Relaxed structures: Fm-3m Ar(111) on P-43m Cu3TaS4(110)

11 cells of Ar(111) on 3 of Cu3TaS4(110), with [2-31] along [1-11]; the film is strained by +2.6% and −3.8% in the plane and +0.6% along its normal. The learned potential PET-MAD placed the film on the substrate, for up to three pairs of terminations. DFT then relaxed up to 6 Å on each side of the interface, with the rest of the substrate held and the rest of the film rigid, and the same atoms of each slab alone.

The interface (Ar77Cu45S60Ta15), relaxed in r2SCAN+rVV10:
197
Lattice="5.4481 7.7047 0 -10.8961 7.7047 0 0 0 56" pbc="T T F"
S -1.277 4.212 7.579
S -6.725 11.917 7.579
S -1.277 11.917 7.579
Cu -7.926 6 8.03
Cu -2.478 6 8.03
Cu 2.97 6 8.03
S 1.366 2.035 9.438
Ta -2.707 3.852 9.394
S -4.082 9.74 9.438
S 1.366 9.74 9.438
Ta -8.155 11.557 9.394
Ta -2.707 11.557 9.394
Cu -5.432 3.923 9.492
Cu 0.016 3.923 9.492
Cu -5.432 11.628 9.492
S -4.046 5.798 9.579
S 1.402 5.798 9.579
S -4.046 13.502 9.579
S -1.412 3.804 11.31
S -6.86 11.508 11.31
S -1.412 11.508 11.31
Cu -2.67 5.724 11.431
Cu 2.778 5.724 11.431
S -6.843 7.703 11.429
S -1.394 7.703 11.429
S 4.054 7.703 11.429
Cu -8.243 9.622 11.355
Cu -2.795 9.622 11.355
Cu 2.653 9.622 11.355
Cu -2.67 13.429 11.431
Cu 0 0 13.309
S -4.057 5.819 13.309
S 1.391 5.819 13.309
Ta -8.172 7.705 13.309
Cu -5.448 7.705 13.309
Ta -2.724 7.705 13.309
Cu 0 7.705 13.309
Ta 2.724 7.705 13.309
S -9.505 9.59 13.309
S -4.057 9.59 13.309
S 1.391 9.59 13.309
S -4.057 13.524 13.309
Cu -2.724 1.926 15.235
Cu -8.172 5.778 15.235
Cu -2.724 5.779 15.235
Cu 2.724 5.779 15.235
S -6.839 7.705 15.194
S -1.391 7.705 15.194
S 4.057 7.705 15.194
Cu -8.172 9.631 15.235
Cu -2.724 9.631 15.235
S -1.391 3.852 15.276
S -6.839 11.557 15.276
S -1.391 11.557 15.276
S 1.391 1.967 17.161
Cu -5.448 3.852 17.161
Ta -2.724 3.852 17.161
Cu 0 3.852 17.161
Ta 2.724 3.852 17.161
S -4.057 5.738 17.161
S 1.391 5.738 17.161
S -4.057 9.672 17.161
S 1.391 9.672 17.161
Cu -5.448 11.557 17.161
Ta -2.724 11.557 17.161
S -4.057 13.443 17.161
S -1.391 3.852 19.047
S -6.839 11.557 19.047
S -1.391 11.557 19.047
Cu -2.724 1.926 19.087
Cu -8.172 5.778 19.087
Cu -2.724 5.779 19.087
Cu 2.724 5.779 19.087
S -6.839 7.705 19.128
S -1.391 7.705 19.128
S 4.057 7.705 19.128
Cu -8.172 9.631 19.087
Cu -2.724 9.631 19.087
Cu 0 0 21.013
S -4.057 5.819 21.013
S 1.391 5.819 21.013
Ta -8.172 7.705 21.013
Cu -5.448 7.705 21.013
Ta -2.724 7.705 21.013
Cu 0 7.705 21.013
Ta 2.724 7.705 21.013
S -9.505 9.59 21.013
S -4.057 9.59 21.013
S 1.391 9.59 21.013
S -4.057 13.524 21.013
Cu -2.689 5.743 22.924
Cu 2.761 5.741 22.917
S -6.84 7.708 22.896
S -1.393 7.709 22.897
S 4.054 7.707 22.897
Cu -2.685 13.448 22.922
S -1.402 3.823 23.01
Cu -8.22 9.635 22.969
Cu -2.772 9.639 22.966
Cu 2.668 9.631 22.973
S -6.844 11.531 23.008
S -1.392 11.534 23.016
S -4.024 5.803 24.821
S 1.414 5.798 24.801
S -4.028 13.509 24.813
S 1.382 2.024 24.889
Ta -2.704 3.845 24.926
Cu -5.426 3.926 24.869
Cu 0.022 3.917 24.854
S -4.077 9.735 24.878
S 1.373 9.727 24.897
Ta -8.149 11.554 24.923
Cu -5.426 11.636 24.853
Ta -2.703 11.554 24.926
Cu -8.035 5.879 26.501
Cu -2.545 5.897 26.476
Cu 2.881 5.902 26.463
S -1.302 4.086 26.766
S -6.749 11.824 26.768
S -1.312 11.801 26.78
Ar -0.04 7.57 27.962
Ar -10.247 7.986 28.245
Ar -3.823 8.619 28.451
Ar -3.665 5.227 29.491
Ar -6.907 6.674 29.581
Ar 2.752 9.563 29.666
Ar -4.251 12.193 29.67
Ar 3.318 6.098 29.85
Ar 0.425 3.968 29.88
Ar -7.215 10.121 29.98
Ar -0.906 10.463 30.079
Ar -2.234 7.432 31.942
Ar -8.786 6.589 32.74
Ar -1.876 3.915 32.769
Ar -5.33 5.127 32.79
Ar 4.158 8.04 32.825
Ar -5.729 8.612 32.837
Ar 1.649 2.378 32.93
Ar 1.178 5.883 32.852
Ar 0.765 9.361 32.944
Ar -2.887 10.791 32.949
Ar -6.282 12.168 32.879
Ar -0.425 2.163 35.859
Ar -3.892 3.563 35.859
Ar 2.547 4.264 35.859
Ar -0.92 5.665 35.859
Ar -4.387 7.066 35.859
Ar 2.052 7.766 35.859
Ar -7.854 8.466 35.859
Ar -1.415 9.167 35.859
Ar -4.882 10.568 35.859
Ar -1.911 12.669 35.859
Ar -5.378 14.07 35.859
Ar -2.571 1.929 38.867
Ar 0.401 4.03 38.867
Ar -3.066 5.431 38.867
Ar 3.372 6.132 38.867
Ar -6.533 6.832 38.867
Ar -0.095 7.532 38.867
Ar -10 8.233 38.867
Ar -3.562 8.933 38.867
Ar -7.029 10.334 38.867
Ar -0.59 11.035 38.867
Ar -4.057 12.435 38.867
Ar -1.745 3.797 41.874
Ar -5.212 5.198 41.874
Ar 1.226 5.898 41.874
Ar -8.679 6.599 41.874
Ar -2.241 7.299 41.874
Ar 4.198 8 41.874
Ar -5.708 8.7 41.874
Ar 0.731 9.4 41.874
Ar -9.175 10.101 41.874
Ar -2.736 10.801 41.874
Ar -6.203 12.202 41.874
Ar -0.384 2.205 45.028
Ar -3.851 3.606 45.028
Ar 2.587 4.307 45.028
Ar -0.88 5.708 45.028
Ar -4.347 7.109 45.028
Ar 2.092 7.809 45.028
Ar -7.814 8.509 45.028
Ar -1.375 9.21 45.028
Ar -4.842 10.611 45.028
Ar -1.87 12.712 45.028
Ar -5.337 14.113 45.028
Ar -2.551 1.97 48.131
Ar 0.421 4.071 48.131
Ar -3.046 5.472 48.131
Ar 3.392 6.173 48.131
Ar -6.513 6.873 48.131
Ar -0.074 7.573 48.131
Ar -9.98 8.274 48.131
Ar -3.541 8.974 48.131
Ar -7.008 10.375 48.131
Ar -0.57 11.076 48.131
Ar -4.037 12.476 48.131

The strained slab of Fm-3m Ar(111) alone (Ar77), relaxed in r2SCAN+rVV10:
77
Lattice="5.4481 7.7047 0 -10.8961 7.7047 0 0 0 32" pbc="T T F"
Ar -0.006 3.896 6.623
Ar -3.452 5.31 6.618
Ar 2.973 6.001 6.628
Ar -6.929 6.704 6.625
Ar -0.484 7.4 6.624
Ar -10.402 8.104 6.626
Ar -3.954 8.812 6.61
Ar 2.488 9.498 6.631
Ar -7.432 10.21 6.628
Ar -0.973 10.902 6.634
Ar -4.452 12.307 6.638
Ar 1.244 2.25 9.715
Ar -2.203 3.651 9.72
Ar -5.665 5.047 9.715
Ar 0.756 5.748 9.729
Ar -2.71 7.152 9.713
Ar 3.736 7.851 9.707
Ar -6.154 8.543 9.721
Ar 0.267 9.261 9.722
Ar -3.191 10.652 9.719
Ar -6.673 12.047 9.726
Ar -3.693 14.161 9.719
Ar 0.141 1.998 13.118
Ar -3.326 3.399 13.118
Ar -0.355 5.5 13.118
Ar -3.821 6.901 13.118
Ar 2.617 7.602 13.118
Ar -7.288 8.302 13.118
Ar -0.85 9.003 13.118
Ar -4.317 10.403 13.118
Ar -7.784 11.804 13.118
Ar -1.345 12.505 13.118
Ar -4.812 13.906 13.118
Ar -2.005 1.765 16.126
Ar 0.966 3.866 16.126
Ar -2.501 5.267 16.126
Ar 3.938 5.967 16.126
Ar -5.968 6.668 16.126
Ar 0.471 7.368 16.126
Ar -9.435 8.069 16.126
Ar -2.996 8.769 16.126
Ar -6.463 10.17 16.126
Ar -0.024 10.87 16.126
Ar -3.491 12.271 16.126
Ar -1.18 3.633 19.133
Ar -4.647 5.034 19.133
Ar 1.792 5.734 19.133
Ar -8.114 6.434 19.133
Ar -1.675 7.135 19.133
Ar 4.763 7.835 19.133
Ar -5.142 8.536 19.133
Ar 1.296 9.236 19.133
Ar -8.609 9.937 19.133
Ar -2.171 10.637 19.133
Ar -5.637 12.038 19.133
Ar 0.181 2.041 22.287
Ar -3.286 3.442 22.287
Ar -6.753 4.843 22.287
Ar -0.314 5.543 22.287
Ar -3.781 6.944 22.287
Ar 2.658 7.645 22.287
Ar -7.248 8.345 22.287
Ar -0.809 9.046 22.287
Ar -4.276 10.447 22.287
Ar -7.743 11.847 22.287
Ar -4.772 13.949 22.287
Ar -1.985 1.806 25.39
Ar 0.986 3.907 25.39
Ar -2.481 5.308 25.39
Ar 3.958 6.008 25.39
Ar -5.947 6.709 25.39
Ar 0.491 7.409 25.39
Ar -9.414 8.11 25.39
Ar -2.976 8.81 25.39
Ar -6.443 10.211 25.39
Ar -0.004 10.911 25.39
Ar -3.471 12.312 25.39
